Relaxed structures from a DFT study of an adlayer of CH3O on Si-terminated tetragonal MoSi2(112)

They can include metastable forms and reference structures, such as a clean host or a free molecule. Learned potentials proposed many of the starting structures, and made any amorphous part.

A slab (C9H27Mo24O9Si60), relaxed in rev-vdW-DF2 with the first 48 atoms held:
129
Lattice="12.8556 0 0 -3.222 9.6417 0 0 0 25" pbc="T T F"
Si 3.178 3.18 6
Si 9.606 3.18 6
Si -0.039 6.394 6
Si 6.389 6.394 6
Si 3.172 9.608 6
Si 9.6 9.608 6
Si 5.609 2.397 6.673
Si 12.036 2.397 6.673
Si 2.392 5.611 6.673
Si 8.82 5.611 6.673
Si -0.825 8.825 6.673
Si 5.603 8.825 6.673
Mo 1.581 1.583 7.321
Mo 8.009 1.583 7.321
Mo 4.793 4.797 7.321
Mo 11.22 4.797 7.321
Mo 1.576 8.011 7.321
Mo 8.004 8.011 7.321
Si 3.982 0.769 7.968
Si 10.41 0.769 7.968
Si 0.765 3.983 7.968
Si 7.193 3.983 7.968
Si 3.977 7.197 7.968
Si 10.404 7.197 7.968
Si 3.196 3.199 8.641
Si 9.624 3.199 8.641
Si -0.02 6.413 8.641
Si 6.407 6.413 8.641
Si 3.191 9.627 8.641
Si 9.619 9.627 8.641
Mo 5.597 2.385 9.289
Mo 12.024 2.385 9.289
Mo 2.38 5.599 9.289
Mo 8.808 5.599 9.289
Mo -0.836 8.813 9.289
Mo 5.591 8.813 9.289
Si 1.57 1.571 9.937
Si 7.997 1.571 9.937
Si 4.781 4.785 9.937
Si 11.209 4.785 9.937
Si 1.564 7.999 9.937
Si 7.992 7.999 9.937
Si 4 0.787 10.609
Si 10.428 0.787 10.609
Si 0.784 4.001 10.609
Si 7.212 4.001 10.609
Si 3.995 7.215 10.609
Si 10.423 7.215 10.609
Mo 9.618 9.608 11.233
Mo 3.182 3.187 11.262
Mo 9.635 3.202 11.295
Mo -0.035 6.412 11.255
Mo 6.391 6.408 11.258
Mo 3.193 9.616 11.266
Si 5.593 2.413 11.871
Si 12.018 2.401 11.87
Si -0.828 8.819 11.863
Si 5.591 8.819 11.878
Si 2.403 5.604 11.955
Si 8.832 5.593 11.986
Si 7.986 1.54 12.639
Si -1.599 4.83 12.605
Si 8.004 8.009 12.645
Si 1.6 1.563 12.729
Si 4.785 4.792 12.726
Si 1.577 8.005 12.71
Mo 3.998 0.788 13.125
Mo 10.453 0.797 13.132
Mo 0.778 3.993 13.117
Mo 7.231 3.995 13.147
Mo 4.004 7.239 13.181
Mo 10.434 7.24 13.184
Si 3.265 3.136 13.847
Si -0.04 6.382 13.808
Si 6.367 6.393 13.798
Si 9.625 9.541 13.758
Si 3.16 9.576 13.841
Si 9.505 2.96 13.901
Si -0.384 2.167 14.45
Si 5.816 2.3 14.486
Si -0.615 8.76 14.459
Si 5.878 8.759 14.473
Si 1.938 5.043 14.966
Si 8.304 5.073 15.087
O 3.132 6.279 15.076
O 9.314 6.492 15.114
O 9.706 3.987 15.454
H -1.139 4.436 15.81
H 8.445 8.228 15.876
O -0.212 2.124 16.119
O -0.678 8.698 16.141
O 5.682 2.234 16.165
C 9.152 7.447 16.191
O 5.832 8.807 16.158
H 4.774 6.696 16.278
H 8.906 1.244 16.404
C 10.781 4.342 16.37
C 3.681 6.687 16.352
H 10.136 7.881 16.409
H 11.274 0.597 16.552
O 1.613 4.716 16.557
O 7.54 5.1 16.567
H 3.324 7.704 16.577
H 4.109 0.36 16.662
H 3.827 3.042 16.691
H 5.204 4.193 16.721
H 7.446 0.316 16.845
H 10.526 5.304 16.828
C 8.551 0.299 16.857
H 2.457 1.01 16.893
C 4.902 3.152 16.922
H 0.239 6.27 16.937
C 3.081 0.102 16.961
C 12.119 1.145 17.003
H 10.864 3.558 17.13
H 3.369 5.986 17.133
H 8.737 6.952 17.079
H 0.052 0.425 17.28
H 8.105 3.338 17.544
C 0.83 5.495 17.457
C 7.877 4.397 17.754
H 8.902 0.243 17.899
H 11.769 1.645 17.922
H 5.056 2.928 17.99
H 0.151 4.818 17.998
H -0.142 9.383 18.002
H 1.481 5.997 18.193
H 8.74 4.856 18.268
H 7.012 4.439 18.43

A slab (C9H27Mo24O9Si60), relaxed in rev-vdW-DF2 with the first 48 atoms held:
129
Lattice="12.8556 0 0 -3.222 9.6417 0 0 0 25" pbc="T T F"
Si 3.178 3.18 6
Si 9.606 3.18 6
Si -0.039 6.394 6
Si 6.389 6.394 6
Si 3.172 9.608 6
Si 9.6 9.608 6
Si 5.609 2.397 6.673
Si 12.036 2.397 6.673
Si 2.392 5.611 6.673
Si 8.82 5.611 6.673
Si -0.825 8.825 6.673
Si 5.603 8.825 6.673
Mo 1.581 1.583 7.321
Mo 8.009 1.583 7.321
Mo 4.793 4.797 7.321
Mo 11.22 4.797 7.321
Mo 1.576 8.011 7.321
Mo 8.004 8.011 7.321
Si 3.982 0.769 7.968
Si 10.41 0.769 7.968
Si 0.765 3.983 7.968
Si 7.193 3.983 7.968
Si 3.977 7.197 7.968
Si 10.404 7.197 7.968
Si 3.196 3.199 8.641
Si 9.624 3.199 8.641
Si -0.02 6.413 8.641
Si 6.407 6.413 8.641
Si 3.191 9.627 8.641
Si 9.619 9.627 8.641
Mo 5.597 2.385 9.289
Mo 12.024 2.385 9.289
Mo 2.38 5.599 9.289
Mo 8.808 5.599 9.289
Mo -0.836 8.813 9.289
Mo 5.591 8.813 9.289
Si 1.57 1.571 9.937
Si 7.997 1.571 9.937
Si 4.781 4.785 9.937
Si 11.209 4.785 9.937
Si 1.564 7.999 9.937
Si 7.992 7.999 9.937
Si 4 0.787 10.609
Si 10.428 0.787 10.609
Si 0.784 4.001 10.609
Si 7.212 4.001 10.609
Si 3.995 7.215 10.609
Si 10.423 7.215 10.609
Mo 3.18 3.186 11.246
Mo 9.617 9.609 11.244
Mo 9.634 3.201 11.3
Mo -0.031 6.418 11.266
Mo 6.391 6.406 11.252
Mo 3.193 9.617 11.271
Si 5.601 2.405 11.867
Si 12.01 2.405 11.874
Si -0.82 8.813 11.858
Si 5.583 8.817 11.898
Si 2.399 5.609 11.952
Si 8.831 5.597 11.983
Si 7.97 1.54 12.625
Si -1.593 4.833 12.61
Si 8.006 7.998 12.639
Si 1.582 1.563 12.709
Si 4.772 4.79 12.717
Si 1.572 8.01 12.714
Mo 3.992 0.812 13.117
Mo 10.457 0.793 13.137
Mo 0.789 3.988 13.128
Mo 7.221 4.003 13.148
Mo 4.006 7.226 13.183
Mo 10.427 7.237 13.188
Si 3.193 3.183 13.813
Si 6.37 6.373 13.789
Si -0.079 6.454 13.831
Si 3.096 9.563 13.85
Si 9.593 9.551 13.785
Si 9.443 2.9 13.918
Si -0.819 9.024 14.445
Si -0.412 2.216 14.458
Si 5.57 2.561 14.489
Si 6.015 8.681 14.494
Si 1.755 5.204 14.981
Si 8.316 5.004 15.111
O 3.107 6.259 15.098
O 9.402 6.352 15.101
O 9.639 3.78 15.527
O -0.246 2.156 16.125
O -0.831 9.031 16.131
O 5.513 2.547 16.169
O 5.996 8.643 16.186
H 5.657 5.21 16.286
C 3.389 6.965 16.334
H -2.323 7.601 16.312
H 2.836 7.916 16.333
H 8.148 0.802 16.393
H -0.652 4.878 16.416
C 9.637 6.981 16.388
H 4.461 7.168 16.353
H 11.637 0.341 16.542
H 3.508 1.987 16.478
H 1.201 9.404 16.481
H 10.211 2.125 16.613
O 1.431 5.036 16.598
O 7.705 5.015 16.649
H 8.768 7.604 16.655
C 9.797 3.116 16.809
C 0.341 8.867 16.921
C 12.409 1.017 16.956
C 4.323 2.566 16.95
H 0.598 7.798 17.003
C 5.324 9.605 16.991
H 0.497 0.458 17.059
H 3.968 3.602 17.088
C 6.407 5.386 17.078
C 0.139 4.923 17.184
H 9.779 6.216 17.165
H 3.089 6.354 17.193
H 8.814 3.047 17.29
H 10.489 3.702 17.426
H 6.389 6.451 17.359
H 4.478 9.128 17.515
H 9.244 0.356 17.747
H 0.096 4.004 17.783
H -0.036 5.798 17.832
H 4.548 2.131 17.937
H 6.138 4.764 17.946
H 0.14 9.269 17.925
H 12.082 1.364 17.951

A slab (C9H27Mo24O9Si60), relaxed in rev-vdW-DF2 with the first 48 atoms held:
129
Lattice="12.8556 0 0 -3.222 9.6417 0 0 0 25" pbc="T T F"
Si 3.178 3.18 6
Si 9.606 3.18 6
Si -0.039 6.394 6
Si 6.389 6.394 6
Si 3.172 9.608 6
Si 9.6 9.608 6
Si 5.609 2.397 6.673
Si 12.036 2.397 6.673
Si 2.392 5.611 6.673
Si 8.82 5.611 6.673
Si -0.825 8.825 6.673
Si 5.603 8.825 6.673
Mo 1.581 1.583 7.321
Mo 8.009 1.583 7.321
Mo 4.793 4.797 7.321
Mo 11.22 4.797 7.321
Mo 1.576 8.011 7.321
Mo 8.004 8.011 7.321
Si 3.982 0.769 7.968
Si 10.41 0.769 7.968
Si 0.765 3.983 7.968
Si 7.193 3.983 7.968
Si 3.977 7.197 7.968
Si 10.404 7.197 7.968
Si 3.196 3.199 8.641
Si 9.624 3.199 8.641
Si -0.02 6.413 8.641
Si 6.407 6.413 8.641
Si 3.191 9.627 8.641
Si 9.619 9.627 8.641
Mo 5.597 2.385 9.289
Mo 12.024 2.385 9.289
Mo 2.38 5.599 9.289
Mo 8.808 5.599 9.289
Mo -0.836 8.813 9.289
Mo 5.591 8.813 9.289
Si 1.57 1.571 9.937
Si 7.997 1.571 9.937
Si 4.781 4.785 9.937
Si 11.209 4.785 9.937
Si 1.564 7.999 9.937
Si 7.992 7.999 9.937
Si 4 0.787 10.609
Si 10.428 0.787 10.609
Si 0.784 4.001 10.609
Si 7.212 4.001 10.609
Si 3.995 7.215 10.609
Si 10.423 7.215 10.609
Mo 9.604 9.614 11.235
Mo 3.189 3.183 11.255
Mo 9.635 3.202 11.294
Mo -0.03 6.404 11.254
Mo 6.392 6.412 11.256
Mo 3.184 9.615 11.256
Si 5.593 2.405 11.876
Si 12.019 2.404 11.88
Si 8.829 5.587 11.917
Si 5.605 8.813 11.868
Si 2.4 5.605 11.954
Si -0.819 8.81 11.966
Si 7.988 1.548 12.605
Si -1.578 4.83 12.605
Si 1.602 1.56 12.691
Si 4.794 4.803 12.712
Si 1.587 8.027 12.668
Si 7.976 7.995 12.739
Mo 10.437 0.808 13.144
Mo 7.239 3.998 13.125
Mo 10.399 7.216 13.14
Mo 4.025 0.807 13.181
Mo 0.795 3.992 13.151
Mo 4.015 7.242 13.18
Si 3.308 3.162 13.793
Si 6.347 6.344 13.818
Si 0.051 6.357 13.809
Si 9.624 9.531 13.776
Si 3.192 9.588 13.802
Si 9.427 2.983 13.961
Si -0.416 2.159 14.446
Si 5.884 2.331 14.482
Si 5.75 8.866 14.463
Si 8.856 5.704 14.597
Si 2.097 4.896 15.015
Si -1.106 8.098 14.97
O 3.056 6.342 15.067
O -0.116 9.523 15.101
O 9.78 4.211 15.265
H 2.126 1.561 15.872
H -1.153 4.628 15.977
H 2.213 8.026 15.968
O -0.313 2.105 16.121
H 8.542 8.127 16.068
O 5.641 8.877 16.146
C 2.857 0.805 16.198
O 5.742 2.292 16.156
O 8.361 6.054 16.17
C 2.95 7.238 16.207
H 8.859 1.318 16.419
C 10.706 4.379 16.37
H 3.937 7.678 16.378
H 11.183 0.564 16.511
H 3.811 1.282 16.455
H 6.715 4.122 16.535
O 2.167 4.613 16.64
O -1.39 7.72 16.568
C 8.329 7.325 16.793
C 8.477 0.391 16.887
H 7.378 0.47 16.942
H 10.74 3.442 16.933
C 12.056 1.067 16.959
C 5.943 3.461 16.961
H 4.998 4.026 17.046
H 10.309 5.192 16.986
H -0.011 0.316 17.137
H 2.448 0.261 17.059
H 2.632 6.675 17.091
H 0.124 6.431 17.203
H 7.33 7.497 17.219
H 0.391 3.875 17.459
C -0.412 7.338 17.528
H 9.094 7.37 17.587
C 1.466 3.942 17.668
H 0.333 8.135 17.7
H 1.852 2.918 17.792
H 8.891 0.302 17.903
H 11.761 1.506 17.928
H 6.258 3.13 17.963
H -0.93 7.127 18.476
H 1.633 4.497 18.606

A slab (C9H27Mo24O9Si60), relaxed in rev-vdW-DF2 with the first 48 atoms held:
129
Lattice="12.8556 0 0 -3.222 9.6417 0 0 0 25" pbc="T T F"
Si 3.178 3.18 6
Si 9.606 3.18 6
Si -0.039 6.394 6
Si 6.389 6.394 6
Si 3.172 9.608 6
Si 9.6 9.608 6
Si 5.609 2.397 6.673
Si 12.036 2.397 6.673
Si 2.392 5.611 6.673
Si 8.82 5.611 6.673
Si -0.825 8.825 6.673
Si 5.603 8.825 6.673
Mo 1.581 1.583 7.321
Mo 8.009 1.583 7.321
Mo 4.793 4.797 7.321
Mo 11.22 4.797 7.321
Mo 1.576 8.011 7.321
Mo 8.004 8.011 7.321
Si 3.982 0.769 7.968
Si 10.41 0.769 7.968
Si 0.765 3.983 7.968
Si 7.193 3.983 7.968
Si 3.977 7.197 7.968
Si 10.404 7.197 7.968
Si 3.196 3.199 8.641
Si 9.624 3.199 8.641
Si -0.02 6.413 8.641
Si 6.407 6.413 8.641
Si 3.191 9.627 8.641
Si 9.619 9.627 8.641
Mo 5.597 2.385 9.289
Mo 12.024 2.385 9.289
Mo 2.38 5.599 9.289
Mo 8.808 5.599 9.289
Mo -0.836 8.813 9.289
Mo 5.591 8.813 9.289
Si 1.57 1.571 9.937
Si 7.997 1.571 9.937
Si 4.781 4.785 9.937
Si 11.209 4.785 9.937
Si 1.564 7.999 9.937
Si 7.992 7.999 9.937
Si 4 0.787 10.609
Si 10.428 0.787 10.609
Si 0.784 4.001 10.609
Si 7.212 4.001 10.609
Si 3.995 7.215 10.609
Si 10.423 7.215 10.609
Mo 9.618 9.608 11.235
Mo 3.182 3.19 11.266
Mo 9.635 3.2 11.296
Mo -0.037 6.414 11.253
Mo 6.392 6.408 11.26
Mo 3.195 9.614 11.261
Si 5.595 2.411 11.87
Si 12.021 2.398 11.873
Si -0.831 8.822 11.867
Si 5.593 8.816 11.88
Si 2.402 5.599 11.959
Si 8.831 5.593 11.986
Si 7.991 1.538 12.631
Si -1.601 4.828 12.601
Si 8.005 8.007 12.644
Si 1.606 1.565 12.732
Si 4.788 4.799 12.709
Si 1.576 8.004 12.705
Mo 4.005 0.784 13.121
Mo 10.454 0.793 13.135
Mo 0.774 3.998 13.126
Mo 7.229 3.995 13.146
Mo 4.001 7.24 13.181
Mo 10.432 7.237 13.182
Si 3.299 3.123 13.839
Si -0.042 6.354 13.811
Si 6.356 6.38 13.806
Si 9.633 9.535 13.762
Si 3.173 9.575 13.826
Si 9.502 2.953 13.9
Si -0.376 2.16 14.454
Si 5.849 2.278 14.49
Si -0.555 8.708 14.457
Si 5.904 8.73 14.475
Si 2.062 4.936 14.97
Si 8.3 5.07 15.087
O 3.1 6.314 15.076
O 9.318 6.486 15.108
O 9.697 3.978 15.451
H -1.153 4.43 15.794
H 8.472 8.224 15.887
O -0.203 2.115 16.128
O -0.62 8.664 16.142
O 5.728 2.223 16.167
C 9.177 7.436 16.192
O 5.816 8.758 16.163
C 3.092 7.109 16.292
H 4.041 7.649 16.339
H 2.24 7.811 16.263
H 8.969 1.204 16.383
C 10.773 4.327 16.363
H 10.166 7.861 16.4
H 11.292 0.575 16.535
O 1.892 4.538 16.567
O 7.548 5.105 16.57
H 4.062 0.424 16.709
H 3.859 2.972 16.732
H 5.176 4.186 16.665
H 2.374 1.017 16.759
H 10.521 5.284 16.833
C 3.022 0.14 16.936
H 7.488 0.335 16.87
C 8.591 0.28 16.859
C 4.933 3.139 16.918
C 12.119 1.132 17.003
H 10.861 3.536 17.114
H 8.767 6.94 17.082
H 0.311 5.789 17.168
H 3.009 6.446 17.161
H 0.053 0.423 17.303
C 0.926 4.944 17.526
H 8.089 3.339 17.551
H 0.276 4.09 17.764
C 7.878 4.402 17.758
H 8.965 0.224 17.894
H 11.739 1.63 17.913
H 5.138 2.965 17.986
H -0.276 9.483 17.993
H 8.751 4.848 18.267
H 7.017 4.462 18.437
H 1.447 5.263 18.444

A slab (C12H36Mo24O12Si60), relaxed in rev-vdW-DF2 with the first 48 atoms held:
144
Lattice="12.8556 0 0 -3.222 9.6417 0 0 0 25" pbc="T T F"
Si 3.178 3.18 6
Si 9.606 3.18 6
Si -0.039 6.394 6
Si 6.389 6.394 6
Si 3.172 9.608 6
Si 9.6 9.608 6
Si 5.609 2.397 6.673
Si 12.036 2.397 6.673
Si 2.392 5.611 6.673
Si 8.82 5.611 6.673
Si -0.825 8.825 6.673
Si 5.603 8.825 6.673
Mo 1.581 1.583 7.321
Mo 8.009 1.583 7.321
Mo 4.793 4.797 7.321
Mo 11.22 4.797 7.321
Mo 1.576 8.011 7.321
Mo 8.004 8.011 7.321
Si 3.982 0.769 7.968
Si 10.41 0.769 7.968
Si 0.765 3.983 7.968
Si 7.193 3.983 7.968
Si 3.977 7.197 7.968
Si 10.404 7.197 7.968
Si 3.196 3.199 8.641
Si 9.624 3.199 8.641
Si -0.02 6.413 8.641
Si 6.407 6.413 8.641
Si 3.191 9.627 8.641
Si 9.619 9.627 8.641
Mo 5.597 2.385 9.289
Mo 12.024 2.385 9.289
Mo 2.38 5.599 9.289
Mo 8.808 5.599 9.289
Mo -0.836 8.813 9.289
Mo 5.591 8.813 9.289
Si 1.57 1.571 9.937
Si 7.997 1.571 9.937
Si 4.781 4.785 9.937
Si 11.209 4.785 9.937
Si 1.564 7.999 9.937
Si 7.992 7.999 9.937
Si 4 0.787 10.609
Si 10.428 0.787 10.609
Si 0.784 4.001 10.609
Si 7.212 4.001 10.609
Si 3.995 7.215 10.609
Si 10.423 7.215 10.609
Mo 3.191 3.179 11.236
Mo 9.614 3.182 11.216
Mo -0.051 6.409 11.225
Mo 6.396 6.397 11.241
Mo 9.604 9.622 11.228
Mo 3.189 9.614 11.268
Si 5.594 2.38 11.882
Si 11.977 2.454 11.919
Si 2.383 5.623 11.946
Si 5.597 8.807 11.879
Si 8.851 5.518 12.03
Si -0.817 8.804 11.952
Si 8.042 1.609 12.563
Si -1.598 4.845 12.584
Si 7.997 8.053 12.63
Si 1.604 1.586 12.67
Si 4.812 4.769 12.679
Si 1.579 8.012 12.731
Mo 4.023 0.806 13.165
Mo 10.427 0.819 13.16
Mo 0.806 4.036 13.179
Mo 7.221 3.959 13.201
Mo 4.012 7.192 13.167
Mo 10.399 7.262 13.172
Si 0.032 6.389 13.743
Si 6.344 6.411 13.734
Si 9.644 9.603 13.729
Si 3.222 3.181 13.765
Si 3.192 9.592 13.81
Si -0.416 2.204 14.497
Si 5.708 2.367 14.519
Si 5.58 8.955 14.487
Si 9.217 2.583 14.615
Si -1.004 8.192 14.934
Si 8.316 5.131 15.067
O 3.325 6.016 15.09
O 9.129 6.651 15.114
O -0.08 9.618 15.11
O 9.84 4.227 15.331
Si 1.84 5.079 15.297
H 8.702 8.62 15.602
H 4.979 4.914 15.724
H -1.045 4.709 15.805
H 2.945 1.853 15.982
C 8.583 7.621 16.029
O 8.944 1.884 16.116
C 4.358 5.754 16.067
H 2.315 7.853 16.088
O 5.659 8.671 16.146
O 5.618 1.99 16.159
O -0.361 2.179 16.177
H 4.982 6.647 16.167
H 7.511 7.461 16.18
C 2.89 0.803 16.279
C 10.848 4.598 16.316
O 1.033 6.213 16.315
O 2.207 3.926 16.478
O 7.523 5.065 16.543
O -1.515 7.87 16.464
H 1.884 0.605 16.669
H 11.044 0.744 16.669
H 10.548 5.562 16.737
H 7.155 0.034 16.796
C 1.72 7.335 16.855
H 3.655 0.586 17.036
H 3.915 5.495 17.039
H 9.115 7.579 16.985
C 11.974 1.194 17.058
H 10.925 3.822 17.083
H 12.719 0.397 17.232
H 4.23 3.099 17.245
C 4.723 8.999 17.162
C 5.281 2.781 17.29
H 0.994 8.049 17.259
C 8.708 2.372 17.42
H 5.92 3.672 17.352
H 8.913 3.44 17.511
H 4.26 8.077 17.549
H 7.665 2.192 17.711
H 2.388 7.033 17.682
C 1.744 3.926 17.817
C -1.266 7.695 17.835
H 0.669 4.155 17.877
C 7.72 5.49 17.879
H 11.761 1.678 18.026
H -0.637 6.807 18.006
H 5.255 9.487 17.991
H 9.366 1.831 18.121
H 8.779 5.668 18.127
H 7.157 6.42 18.072
H 5.429 2.162 18.191
H 1.907 2.917 18.232
H -2.233 7.548 18.35
H -0.782 8.579 18.284
H 2.295 4.654 18.443
H 7.339 4.711 18.56

A slab (C12H36Mo24O12Si60), relaxed in rev-vdW-DF2 with the first 48 atoms held:
144
Lattice="12.8556 0 0 -3.222 9.6417 0 0 0 25" pbc="T T F"
Si 3.178 3.18 6
Si 9.606 3.18 6
Si -0.039 6.394 6
Si 6.389 6.394 6
Si 3.172 9.608 6
Si 9.6 9.608 6
Si 5.609 2.397 6.673
Si 12.036 2.397 6.673
Si 2.392 5.611 6.673
Si 8.82 5.611 6.673
Si -0.825 8.825 6.673
Si 5.603 8.825 6.673
Mo 1.581 1.583 7.321
Mo 8.009 1.583 7.321
Mo 4.793 4.797 7.321
Mo 11.22 4.797 7.321
Mo 1.576 8.011 7.321
Mo 8.004 8.011 7.321
Si 3.982 0.769 7.968
Si 10.41 0.769 7.968
Si 0.765 3.983 7.968
Si 7.193 3.983 7.968
Si 3.977 7.197 7.968
Si 10.404 7.197 7.968
Si 3.196 3.199 8.641
Si 9.624 3.199 8.641
Si -0.02 6.413 8.641
Si 6.407 6.413 8.641
Si 3.191 9.627 8.641
Si 9.619 9.627 8.641
Mo 5.597 2.385 9.289
Mo 12.024 2.385 9.289
Mo 2.38 5.599 9.289
Mo 8.808 5.599 9.289
Mo -0.836 8.813 9.289
Mo 5.591 8.813 9.289
Si 1.57 1.571 9.937
Si 7.997 1.571 9.937
Si 4.781 4.785 9.937
Si 11.209 4.785 9.937
Si 1.564 7.999 9.937
Si 7.992 7.999 9.937
Si 4 0.787 10.609
Si 10.428 0.787 10.609
Si 0.784 4.001 10.609
Si 7.212 4.001 10.609
Si 3.995 7.215 10.609
Si 10.423 7.215 10.609
Mo 9.614 3.192 11.211
Mo 6.39 6.396 11.227
Mo 9.602 9.612 11.221
Mo 3.185 3.177 11.253
Mo -0.024 6.425 11.297
Mo 3.198 9.622 11.276
Si 5.633 2.358 11.906
Si 11.961 2.425 11.885
Si -0.815 8.802 11.884
Si 5.558 8.833 11.916
Si 2.401 5.599 11.986
Si 8.835 5.566 12.019
Si 8.049 1.626 12.539
Si 11.193 4.791 12.529
Si 1.606 8.023 12.547
Si 1.557 1.556 12.669
Si 4.786 4.773 12.691
Si 7.961 7.99 12.657
Mo 4.008 0.791 13.153
Mo 10.432 0.831 13.167
Mo 0.786 3.989 13.15
Mo 7.239 3.99 13.19
Mo 4.022 7.224 13.174
Mo -2.412 7.28 13.194
Si 6.377 6.349 13.739
Si 9.518 9.588 13.714
Si 3.154 3.151 13.801
Si -0.28 6.21 13.867
Si 2.886 9.336 14.118
Si -0.487 2.246 14.457
Si 5.428 2.798 14.527
Si 6.026 8.632 14.531
Si -1.02 9.291 14.46
Si 9.111 2.5 14.626
Si 1.803 5.051 15.113
Si 8.358 5.159 15.09
O 3.167 6.116 15.114
O 9.313 6.615 15.1
O 9.768 4.146 15.437
O 0.59 6.34 15.5
O 3.369 9.305 15.748
H 9.447 8.505 15.918
H -1.55 5.409 15.999
H 0.982 8.309 16.011
O 8.816 1.786 16.129
O -0.35 2.112 16.133
H 4.979 5.804 16.105
O 6.35 8.275 16.142
O -1.345 9.461 16.113
O 5.587 2.889 16.182
H 3.214 1.395 16.341
C 3.996 6.271 16.284
C 9.313 7.475 16.252
H 11.155 0.534 16.383
C 10.761 4.552 16.413
H 4.118 7.343 16.447
O 7.512 5.239 16.521
C 0.723 7.37 16.506
H 11.452 3.725 16.586
O 1.896 4.326 16.607
H 4.932 0.477 16.711
H 8.356 7.409 16.771
C 5.95 0.135 16.922
C 2.449 0.843 16.91
H 10.157 7.224 16.916
C 11.831 1.176 16.967
H 3.742 3.362 17.045
H -0.231 7.474 17.04
H 1.671 1.563 17.204
H 3.523 5.797 17.154
H 1.526 7.069 17.189
H 6.512 0.971 17.348
H 7.505 2.916 17.271
C 4.79 3.176 17.312
H 10.263 4.845 17.347
H 5.197 9.514 17.335
C 8.475 2.414 17.355
C 5.936 8.716 17.412
H 12.576 0.554 17.491
H 11.233 1.725 17.716
H 9.237 3.139 17.673
H 0.235 5.034 17.67
H 2.694 8.954 17.66
H 2.906 0.398 17.812
H 5.189 4.075 17.811
C 1.145 4.427 17.796
C 7.644 5.464 17.908
H 4.841 2.336 18.029
H 5.494 7.872 17.974
H 6.806 9.084 17.986
H 8.424 1.642 18.14
H 0.84 3.419 18.118
H 8.67 5.716 18.221
H 6.985 6.295 18.204
H 7.333 4.564 18.463
H 1.76 4.885 18.594

A slab (C12H36Mo24O12Si60), relaxed in rev-vdW-DF2 with the first 48 atoms held:
144
Lattice="12.8556 0 0 -3.222 9.6417 0 0 0 25" pbc="T T F"
Si 3.178 3.18 6
Si 9.606 3.18 6
Si -0.039 6.394 6
Si 6.389 6.394 6
Si 3.172 9.608 6
Si 9.6 9.608 6
Si 5.609 2.397 6.673
Si 12.036 2.397 6.673
Si 2.392 5.611 6.673
Si 8.82 5.611 6.673
Si -0.825 8.825 6.673
Si 5.603 8.825 6.673
Mo 1.581 1.583 7.321
Mo 8.009 1.583 7.321
Mo 4.793 4.797 7.321
Mo 11.22 4.797 7.321
Mo 1.576 8.011 7.321
Mo 8.004 8.011 7.321
Si 3.982 0.769 7.968
Si 10.41 0.769 7.968
Si 0.765 3.983 7.968
Si 7.193 3.983 7.968
Si 3.977 7.197 7.968
Si 10.404 7.197 7.968
Si 3.196 3.199 8.641
Si 9.624 3.199 8.641
Si -0.02 6.413 8.641
Si 6.407 6.413 8.641
Si 3.191 9.627 8.641
Si 9.619 9.627 8.641
Mo 5.597 2.385 9.289
Mo 12.024 2.385 9.289
Mo 2.38 5.599 9.289
Mo 8.808 5.599 9.289
Mo -0.836 8.813 9.289
Mo 5.591 8.813 9.289
Si 1.57 1.571 9.937
Si 7.997 1.571 9.937
Si 4.781 4.785 9.937
Si 11.209 4.785 9.937
Si 1.564 7.999 9.937
Si 7.992 7.999 9.937
Si 4 0.787 10.609
Si 10.428 0.787 10.609
Si 0.784 4.001 10.609
Si 7.212 4.001 10.609
Si 3.995 7.215 10.609
Si 10.423 7.215 10.609
Mo 3.185 3.186 11.247
Mo 9.616 3.189 11.211
Mo 6.384 6.398 11.235
Mo 3.194 9.613 11.244
Mo 9.602 9.608 11.228
Mo -0.02 6.425 11.3
Si 5.632 2.353 11.893
Si 11.966 2.425 11.889
Si -0.817 8.8 11.871
Si 5.544 8.836 11.941
Si 2.411 5.607 11.993
Si 8.832 5.553 12.02
Si 8.051 1.62 12.512
Si 11.204 4.79 12.527
Si 1.608 8.029 12.537
Si 7.977 7.982 12.646
Si 1.561 1.559 12.679
Si 4.784 4.776 12.705
Mo 4.001 0.798 13.125
Mo 0.797 3.998 13.146
Mo 10.443 0.827 13.178
Mo 7.223 3.975 13.189
Mo -2.405 7.263 13.194
Mo 4.011 7.25 13.233
Si 6.392 6.352 13.742
Si 9.532 9.575 13.732
Si 3.175 3.161 13.797
Si -0.273 6.191 13.898
Si 2.734 9.269 14.258
Si -0.986 9.236 14.43
Si -0.427 2.243 14.452
Si 5.468 2.654 14.508
Si 9.062 2.418 14.633
Si 6.118 8.633 14.568
Si 1.836 5.025 15.145
Si 8.328 5.094 15.105
O 9.37 6.489 15.081
O 3.195 6.116 15.208
O 9.658 3.997 15.552
O 0.583 6.261 15.568
H 4.854 4.992 15.841
H -1.209 4.466 15.947
H 8.884 8.326 15.908
O 2.485 9.415 15.926
O 8.633 1.602 16.061
O -0.225 2.158 16.12
O -1.277 9.36 16.086
O 5.639 2.79 16.153
C 4.24 5.838 16.179
C 9.396 7.396 16.192
O 6.325 8.205 16.183
H 4.872 6.724 16.263
H 11.195 0.698 16.448
H -2.419 7.632 16.435
C 10.709 4.323 16.495
O 7.466 5.285 16.522
H 0.828 8.137 16.452
H 3.69 0.734 16.563
O 1.99 4.242 16.605
C 0.546 7.123 16.739
H 2.162 1.631 16.845
C 2.649 0.646 16.899
H 4.287 9.237 16.911
C 12.031 1.192 16.964
H 10.438 5.25 17.014
C 3.244 8.938 17.021
H 3.807 2.97 17.13
H 7.617 3.072 17.121
H 8.888 6.973 17.06
H 3.189 7.845 17.109
H 10.816 3.508 17.217
H 3.793 5.593 17.154
H -0.467 7.098 17.159
H -0.079 0.44 17.266
C 8.241 2.196 17.293
C 4.867 2.778 17.333
H 1.266 6.724 17.462
C 6.482 8.679 17.497
H 9.472 0.104 17.589
H 0.228 4.566 17.689
C 1.255 4.185 17.805
H 7.519 8.518 17.838
H 2.629 0.283 17.943
H 7.649 1.467 17.865
H 11.642 1.689 17.872
H 4.985 1.814 17.857
H 9.126 2.465 17.898
C 7.654 5.293 17.921
H 2.831 9.384 17.943
H 5.236 3.577 17.999
H 1.187 3.139 18.139
H 8.67 4.998 18.23
H 5.812 8.107 18.166
H 7.44 6.295 18.325
H 6.949 4.589 18.391
H 1.763 4.775 18.593
